Relaxed structures: Al0.1875Ga0.8125N/GaN on AlN(0001)

Each layer is strained to the substrate's lattice, and an alloy is one quasirandom cell.

A superlattice of the two layers (Al6Ga42N48), relaxed in r2SCAN:
96
Lattice="6.204 0 0 -3.102 5.3728 0 0 0 31.3303" pbc="T T T"
N 3.102 3.541 0.649
N 1.553 0.933 0.679
N 4.651 0.933 0.679
N 0 3.544 0.657
Al 0 1.789 1.295
Al 3.102 1.792 1.304
Ga -1.554 4.476 1.314
Ga 1.554 4.476 1.314
N 0 1.792 3.176
N 3.102 1.832 3.196
N -1.585 4.457 3.257
N 1.585 4.457 3.257
Ga 1.552 0.903 3.883
Ga 4.652 0.903 3.883
Ga 0 3.574 3.897
Al 3.102 3.574 3.886
N 1.551 0.898 5.825
N 4.653 0.898 5.825
N 0 3.579 5.837
N 3.102 3.579 5.775
Ga 0 1.788 6.511
Ga 3.102 1.797 6.497
Ga -1.559 4.476 6.495
Ga 1.559 4.476 6.495
N 3.102 1.791 8.439
N -1.553 4.48 8.444
N 1.553 4.48 8.444
N 0 1.788 8.45
Ga 1.553 0.898 9.133
Ga 4.651 0.898 9.133
Ga 0 3.583 9.121
Ga 3.102 3.58 9.123
N 1.554 0.933 11.089
N 4.65 0.933 11.089
N 0 3.545 11.066
N 3.102 3.542 11.062
Al 0 1.789 11.703
Al 3.102 1.792 11.715
Ga -1.553 4.476 11.725
Ga 1.553 4.476 11.725
N 0 1.791 13.584
N 3.102 1.831 13.606
N -1.585 4.458 13.667
N 1.585 4.458 13.667
Ga 1.552 0.904 14.294
Ga 4.652 0.904 14.294
Ga 0 3.574 14.306
Al 3.102 3.573 14.294
N 1.551 0.898 16.236
N 4.653 0.898 16.236
N 0 3.578 16.244
N 3.102 3.577 16.182
Ga 0 1.789 16.921
Ga 3.102 1.798 16.909
Ga -1.559 4.473 16.903
Ga 1.559 4.473 16.902
N -1.554 4.476 18.849
N 1.554 4.476 18.849
N 0 1.79 18.861
N 3.102 1.793 18.853
Ga 1.552 0.894 19.534
Ga 4.652 0.894 19.534
Ga 0 3.583 19.531
Ga 3.102 3.582 19.538
N 1.552 0.895 21.479
N 4.652 0.895 21.479
N 0 3.583 21.477
N 3.102 3.582 21.482
Ga 0 1.791 22.159
Ga 3.102 1.791 22.162
Ga -1.55 4.477 22.162
Ga 1.55 4.477 22.162
N 0 1.792 24.105
N 3.102 1.791 24.107
N -1.551 4.477 24.107
N 1.551 4.477 24.107
Ga 1.551 0.896 24.788
Ga 4.653 0.896 24.788
Ga 0 3.582 24.79
Ga 3.102 3.582 24.79
N 1.551 0.896 26.733
N 4.653 0.896 26.733
N 0 3.582 26.737
N 3.102 3.583 26.737
Ga 0 1.79 27.416
Ga 3.102 1.79 27.415
Ga -1.551 4.479 27.418
Ga 1.551 4.479 27.418
N 0 1.789 29.361
N 3.102 1.789 29.358
N -1.551 4.481 29.366
N 1.551 4.481 29.366
Ga 0 3.581 30.043
Ga 3.102 3.58 30.039
Ga 1.552 0.899 30.052
Ga 4.652 0.899 30.052

A superlattice of the two layers (Al4Ga44N48), relaxed in r2SCAN:
96
Lattice="6.204 0 0 -3.102 5.3728 0 0 0 31.3303" pbc="T T T"
N 0 1.792 0.627
N 3.102 1.831 0.649
N -1.586 4.457 0.65
N 1.586 4.457 0.65
Ga 1.552 0.895 1.303
Ga 4.652 0.895 1.303
Ga 0 3.584 1.305
Al 3.102 3.582 1.297
N 1.551 0.896 3.24
N 4.653 0.896 3.24
N 0 3.583 3.245
N 3.102 3.583 3.185
Ga 0 1.79 3.917
Ga 3.102 1.799 3.905
Ga -1.558 4.475 3.91
Ga 1.558 4.475 3.91
N 3.102 1.792 5.844
N 0 1.789 5.855
N -1.553 4.48 5.854
N 1.553 4.48 5.854
Ga 1.553 0.899 6.537
Ga 4.651 0.899 6.537
Ga 0 3.582 6.527
Ga 3.102 3.58 6.529
N 1.554 0.933 8.489
N 4.65 0.933 8.489
N 0 3.545 8.467
N 3.102 3.541 8.463
Al 0 1.789 9.1
Al 3.102 1.791 9.113
Ga -1.553 4.476 9.122
Ga 1.553 4.476 9.122
N 0 1.79 10.977
N 3.102 1.83 11
N -1.585 4.458 11.06
N 1.585 4.458 11.06
Ga 1.551 0.903 11.686
Ga 4.653 0.903 11.686
Ga 0 3.574 11.696
Al 3.102 3.573 11.685
N 1.551 0.898 13.624
N 4.653 0.898 13.624
N 0 3.578 13.631
N 3.102 3.577 13.569
Ga 0 1.789 14.307
Ga 3.102 1.798 14.295
Ga -1.559 4.473 14.287
Ga 1.559 4.473 14.287
N 0 1.79 16.243
N 3.102 1.793 16.235
N -1.554 4.476 16.23
N 1.554 4.476 16.23
Ga 1.552 0.894 16.913
Ga 4.652 0.894 16.913
Ga 0 3.584 16.91
Ga 3.102 3.582 16.917
N 1.552 0.895 18.854
N 4.652 0.895 18.854
N 0 3.583 18.853
N 3.102 3.582 18.857
Ga 0 1.791 19.532
Ga 3.102 1.79 19.535
Ga -1.55 4.477 19.536
Ga 1.55 4.477 19.536
N 0 1.791 21.475
N 3.102 1.791 21.478
N -1.551 4.477 21.478
N 1.551 4.477 21.478
Ga 1.551 0.896 22.158
Ga 4.653 0.896 22.158
Ga 0 3.581 22.158
Ga 3.102 3.582 22.158
N 1.551 0.896 24.101
N 4.653 0.896 24.101
N 0 3.581 24.101
N 3.102 3.582 24.101
Ga 0 1.791 24.784
Ga 3.102 1.791 24.781
Ga -1.551 4.477 24.781
Ga 1.551 4.477 24.781
N 0 1.791 26.728
N 3.102 1.79 26.724
N -1.551 4.478 26.724
N 1.551 4.478 26.724
Ga 1.552 0.895 27.407
Ga 4.652 0.895 27.407
Ga 0 3.583 27.407
Ga 3.102 3.582 27.403
N 3.102 3.582 29.342
N 1.554 0.894 29.351
N 4.65 0.894 29.351
N 0 3.585 29.351
Ga 0 1.791 30.022
Ga 3.102 1.795 30.033
Ga -1.554 4.476 30.033
Ga 1.554 4.476 30.033
